Relaxed structures: P-62m CaAgAs(0001) on P63/mmc MoTe2(0001)

2 cells of CaAgAs(0001) on 8 of MoTe2(0001), with [11-20] along [11-20]; the film is strained by −1.2% and −1.2% in the plane and +1.0% along its normal. The learned potential PET-MAD placed the film on the substrate, for up to three pairs of terminations. DFT then relaxed up to 6 Å on each side of the interface, with the rest of the substrate held and the rest of the film rigid, and the same atoms of each slab alone.

The interface (36 Ag, 36 As, 36 Ca, 32 Mo and 64 Te atoms), relaxed in r2SCAN+rVV10:
204
Lattice="7.0916 0 0 0 12.2831 0 0 0 67.2" pbc="T T F"
Te 1.768 1.024 6.921
Te 5.314 1.024 6.921
Te 3.541 4.094 6.921
Te 7.087 4.094 6.921
Te 1.768 7.165 6.921
Te 5.314 7.165 6.921
Te 3.541 10.236 6.921
Te 7.087 10.236 6.921
Mo 3.539 2.048 8.711
Mo 7.085 2.048 8.711
Mo 1.766 5.119 8.711
Mo 5.312 5.119 8.711
Mo 3.539 8.19 8.711
Mo 7.085 8.19 8.711
Mo 1.766 11.26 8.711
Mo 5.312 11.26 8.711
Te 1.767 1.024 10.505
Te 5.313 1.024 10.505
Te 3.54 4.094 10.505
Te 7.086 4.094 10.505
Te 1.767 7.165 10.505
Te 5.313 7.165 10.505
Te 3.54 10.236 10.505
Te 7.086 10.236 10.505
Te 0 2.047 13.982
Te 3.546 2.047 13.982
Te 1.773 5.118 13.982
Te 5.319 5.118 13.982
Te 0 8.189 13.982
Te 3.546 8.189 13.982
Te 1.773 11.259 13.982
Te 5.319 11.259 13.982
Mo 1.773 1.024 15.778
Mo 5.319 1.024 15.778
Mo 0 4.094 15.778
Mo 3.546 4.094 15.778
Mo 1.773 7.165 15.778
Mo 5.319 7.165 15.778
Mo 0 10.236 15.778
Mo 3.546 10.236 15.778
Te 0 2.047 17.573
Te 3.546 2.047 17.573
Te 1.773 5.118 17.573
Te 5.319 5.118 17.573
Te 0 8.189 17.573
Te 3.546 8.189 17.573
Te 1.773 11.259 17.573
Te 5.319 11.259 17.573
Te 1.773 1.024 21.102
Te 5.319 1.024 21.102
Te 0 4.094 21.102
Te 3.546 4.094 21.102
Te 1.773 7.165 21.102
Te 5.319 7.165 21.102
Te 0 10.236 21.102
Te 3.546 10.236 21.102
Mo 0 2.047 22.897
Mo 3.546 2.047 22.897
Mo 1.773 5.118 22.897
Mo 5.319 5.118 22.897
Mo 0 8.189 22.897
Mo 3.546 8.189 22.897
Mo 1.773 11.259 22.897
Mo 5.319 11.259 22.897
Te 1.773 1.024 24.693
Te 5.319 1.024 24.693
Te 0 4.094 24.693
Te 3.546 4.094 24.693
Te 1.773 7.165 24.693
Te 5.319 7.165 24.693
Te 0 10.236 24.693
Te 3.546 10.236 24.693
Te 3.525 2.053 28.143
Te 7.087 2.052 28.137
Te 5.312 11.223 28.149
Te 1.774 5.131 28.178
Te 5.313 5.132 28.184
Te 3.555 8.203 28.175
Te 7.076 8.191 28.18
Te 1.769 11.247 28.197
Mo 5.306 0.991 29.894
Mo 1.756 1.042 29.958
Mo 3.542 4.078 29.971
Mo 7.09 4.079 29.962
Mo 1.781 7.208 29.953
Mo 5.304 7.185 29.992
Mo 3.564 10.227 29.992
Mo 7.065 10.228 29.982
Te 3.555 2.011 31.724
Te 7.04 2.034 31.723
Te 1.773 5.134 31.726
Te 5.327 5.111 31.763
Te 0.002 8.186 31.781
Te 3.538 8.196 31.8
Te 1.76 11.268 31.752
Te 5.324 11.288 31.775
As 1.642 3.167 34.494
Ca 0.374 0.514 34.551
Ca 4.554 3.196 34.566
Ca 0.337 5.811 34.554
As 5.263 1.082 36.441
Ag 2.614 1.551 36.479
Ag 7.018 3.168 36.544
Ag 2.615 4.793 36.465
As 5.264 5.264 36.476
As 1.722 7.321 36.5
As 1.725 11.294 36.519
Ag 3.461 9.307 36.558
Ag 6.169 10.825 36.646
Ag 6.169 7.802 36.655
Ca 0.259 0.628 38.628
As 1.744 3.172 38.636
Ca 4.664 3.17 38.607
Ca 0.26 5.708 38.635
Ca 3.763 6.757 38.606
Ca 1.119 9.309 38.646
As 5.234 9.318 38.621
Ca 3.763 11.866 38.608
As 5.255 1.122 40.781
Ag 2.569 1.659 40.781
Ag 7.071 3.148 40.78
Ag 2.598 4.699 40.781
As 5.264 5.21 40.781
As 1.709 7.263 40.781
Ag 6.115 7.8 40.781
Ag 3.525 9.289 40.78
Ag 6.144 10.84 40.781
As 1.719 11.352 40.781
Ca 0.239 0.611 42.934
As 1.719 3.174 42.934
Ca 4.678 3.16 42.934
Ca 0.226 5.729 42.934
Ca 3.785 6.753 42.934
Ca 1.132 9.302 42.934
As 5.265 9.316 42.934
Ca 3.772 11.87 42.934
As 5.255 1.122 45.088
Ag 2.569 1.659 45.088
Ag 7.071 3.148 45.087
Ag 2.598 4.699 45.088
As 5.264 5.21 45.088
As 1.709 7.263 45.088
Ag 6.115 7.8 45.088
Ag 3.525 9.289 45.087
Ag 6.144 10.84 45.088
As 1.719 11.352 45.088
Ca 0.239 0.611 47.241
As 1.719 3.174 47.241
Ca 4.678 3.16 47.242
Ca 0.226 5.729 47.241
Ca 3.785 6.753 47.241
Ca 1.132 9.302 47.242
As 5.265 9.316 47.241
Ca 3.772 11.87 47.241
As 5.255 1.122 49.395
Ag 2.569 1.659 49.395
Ag 7.071 3.148 49.394
Ag 2.598 4.699 49.395
As 5.264 5.21 49.395
As 1.709 7.263 49.395
Ag 6.115 7.8 49.395
Ag 3.525 9.289 49.394
Ag 6.144 10.84 49.395
As 1.719 11.352 49.395
Ca 0.239 0.611 51.548
As 1.719 3.174 51.548
Ca 4.678 3.16 51.549
Ca 0.226 5.729 51.548
Ca 3.785 6.753 51.548
Ca 1.132 9.302 51.549
As 5.265 9.316 51.548
Ca 3.772 11.87 51.548
As 5.255 1.122 53.702
Ag 2.569 1.659 53.702
Ag 7.071 3.148 53.701
Ag 2.598 4.699 53.702
As 5.264 5.21 53.702
As 1.709 7.263 53.702
Ag 6.115 7.8 53.702
Ag 3.525 9.289 53.701
Ag 6.144 10.84 53.702
As 1.719 11.352 53.702
Ca 4.666 3.169 55.822
Ca 3.799 6.763 55.833
As 5.285 9.312 55.834
Ca 3.8 11.857 55.828
Ca 0.209 0.595 55.86
As 1.678 3.17 55.88
Ca 0.209 5.743 55.855
Ca 1.149 9.311 55.855
Ag 2.631 1.66 57.832
Ag 2.633 4.677 57.836
Ag 7.011 3.168 57.919
As 5.279 1.161 57.98
As 5.28 5.176 57.98
Ag 6.128 7.764 57.959
Ag 3.522 9.307 57.996
Ag 6.127 10.854 57.963
As 1.709 7.219 58.064
As 1.707 11.4 58.063
Ca 3.947 6.735 59.885
Ca 0.898 9.312 59.882
Ca 3.944 11.883 59.879
As 5.128 9.309 60.309

The strained slab of P-62m CaAgAs(0001) alone (36 Ag, 36 As and 36 Ca atoms), relaxed in r2SCAN+rVV10:
108
Lattice="7.0916 0 0 0 12.2831 0 0 0 40.32" pbc="T T F"
As 1.565 3.173 7.126
Ca 0.379 0.596 7.534
Ca 4.445 3.171 7.512
Ca 0.376 5.748 7.534
As 5.239 1.094 9.338
As 5.239 5.247 9.338
Ag 2.569 1.616 9.439
Ag 7.054 3.171 9.404
Ag 2.569 4.728 9.432
As 1.709 7.31 9.428
As 1.711 11.316 9.428
Ag 3.438 9.312 9.511
Ag 6.159 7.787 9.585
Ag 6.161 10.838 9.581
Ca 4.668 3.17 11.53
Ca 3.745 6.749 11.529
As 5.217 9.316 11.531
Ca 3.744 11.876 11.533
Ca 0.244 0.636 11.56
As 1.725 3.175 11.572
Ca 0.242 5.705 11.564
Ca 1.1 9.312 11.571
As 5.24 1.124 13.701
Ag 2.555 1.661 13.702
Ag 7.057 3.15 13.701
Ag 2.584 4.701 13.701
As 5.25 5.212 13.702
As 1.695 7.265 13.701
Ag 6.101 7.802 13.702
Ag 3.511 9.291 13.701
Ag 6.13 10.842 13.701
As 1.704 11.354 13.702
Ca 0.225 0.613 15.855
As 1.704 3.176 15.855
Ca 4.664 3.162 15.855
Ca 0.212 5.731 15.855
Ca 3.771 6.755 15.855
Ca 1.118 9.303 15.855
As 5.25 9.318 15.855
Ca 3.757 11.872 15.855
As 5.24 1.124 18.008
Ag 2.555 1.661 18.009
Ag 7.057 3.15 18.008
Ag 2.584 4.701 18.008
As 5.25 5.212 18.009
As 1.695 7.265 18.008
Ag 6.101 7.802 18.009
Ag 3.511 9.291 18.008
Ag 6.13 10.842 18.008
As 1.704 11.354 18.009
Ca 0.225 0.613 20.162
As 1.704 3.176 20.162
Ca 4.664 3.162 20.162
Ca 0.212 5.731 20.162
Ca 3.771 6.755 20.162
Ca 1.118 9.303 20.162
As 5.25 9.318 20.162
Ca 3.757 11.872 20.162
As 5.24 1.124 22.315
Ag 2.555 1.661 22.316
Ag 7.057 3.15 22.315
Ag 2.584 4.701 22.315
As 5.25 5.212 22.316
As 1.695 7.265 22.315
Ag 6.101 7.802 22.316
Ag 3.511 9.291 22.315
Ag 6.13 10.842 22.315
As 1.704 11.354 22.316
Ca 0.225 0.613 24.469
As 1.704 3.176 24.469
Ca 4.664 3.162 24.469
Ca 0.212 5.731 24.469
Ca 3.771 6.755 24.469
Ca 1.118 9.303 24.469
As 5.25 9.318 24.469
Ca 3.757 11.872 24.469
As 5.24 1.124 26.622
Ag 2.555 1.661 26.623
Ag 7.057 3.15 26.622
Ag 2.584 4.701 26.622
As 5.25 5.212 26.623
As 1.695 7.265 26.622
Ag 6.101 7.802 26.623
Ag 3.511 9.291 26.622
Ag 6.13 10.842 26.622
As 1.704 11.354 26.623
Ca 4.652 3.171 28.742
Ca 3.786 11.86 28.749
Ca 0.194 0.597 28.78
As 1.664 3.172 28.8
Ca 0.195 5.745 28.776
Ca 3.785 6.765 28.753
Ca 1.134 9.313 28.776
As 5.271 9.314 28.755
Ag 2.616 1.662 30.753
Ag 6.996 3.17 30.84
Ag 2.618 4.679 30.756
As 5.265 1.163 30.901
As 5.266 5.178 30.9
Ag 6.114 7.766 30.88
Ag 3.507 9.309 30.917
Ag 6.113 10.857 30.884
As 1.694 7.221 30.984
As 1.693 11.402 30.983
Ca 3.932 6.737 32.806
Ca 0.884 9.314 32.803
Ca 3.93 11.885 32.8
As 5.113 9.311 33.23
